NaMg2Zn2Bi3 (R-3m)

This crystal was built from KMg4Sb3 (R-3m; itself a constructed crystal) by replacing Sb by Bi, then replacing 50% of the Mg by Zn in an ordered pattern, then replacing K by Na.

r2SCAN: meta-GGA DFT (VASP), gave the structure
PBEsol: plane-wave DFT (VASP), relaxed for itself
PET-MAD-S 1.6: machine-learned potential, relaxed for itself
TASK: meta-GGA DFT (VASP), at the r2SCAN geometry

Computing times, on virtual CPUs of a shared Intel Xeon server
Method | k-points | One run
r2SCAN (VASP) | 10×10×10 | 4 min on 16 CPUs
PBEsol (VASP) | 10×10×10 | 4.4 min on 2 CPUs
TASK (VASP) | 10×10×10 | 5 min on 8 CPUs
PET-MAD-S 1.6 | n/a | under 1 s on 1 CPU
One run is the wall time to compute the 8-atom cell from scratch, at fixed geometry with those k-points, plus any analysis of its bands, orbitals and charges, which differs between methods.

Spin-orbit coupling is left out of the properties listed below, though the crystal holds Bi. TASK is a meta-GGA for band gaps, whose exchange depends strongly on the kinetic energy density, with LDA correlation. The density of states is a broadened average over interpolated bands, and can be 20% or more from the value at the Fermi level itself.

data_NaMg2Zn2Bi3
_symmetry_space_group_name_H-M 'R-3m'
_symmetry_Int_Tables_number 166
_cell_length_a 4.595
_cell_length_b 4.595
_cell_length_c 36.791
_cell_angle_alpha 90
_cell_angle_beta 90
_cell_angle_gamma 120
loop_
_atom_site_label
_atom_site_fract_x
_atom_site_fract_y
_atom_site_fract_z
Mg1 0 0 0.2011
Zn1 0 0 0.4088
Na1 0 0 0
Bi1 0 0 0.5
Bi2 0 0 0.2779

At 0 K, PET-MAD-S 1.6 finds no imaginary vibration in a supercell of 32 atoms.

Property | r2SCAN | PBEsol | PET-MAD-S 1.6 | TASK
Band gap (eV) | 0.00 | 0.00 | n/a | 0.42
Formation energy (eV/atom) | −0.232 | −0.131 | −0.249 | n/a
Volume per atom (Å³) | 28.03 | 27.59 | 28.10 | n/a
Bulk modulus (GPa) | n/a | n/a | 27 | n/a
Density of states at E_F (states/eV per atom) | 0.02 | 0.06 | n/a | n/a

It has no band gap in r2SCAN.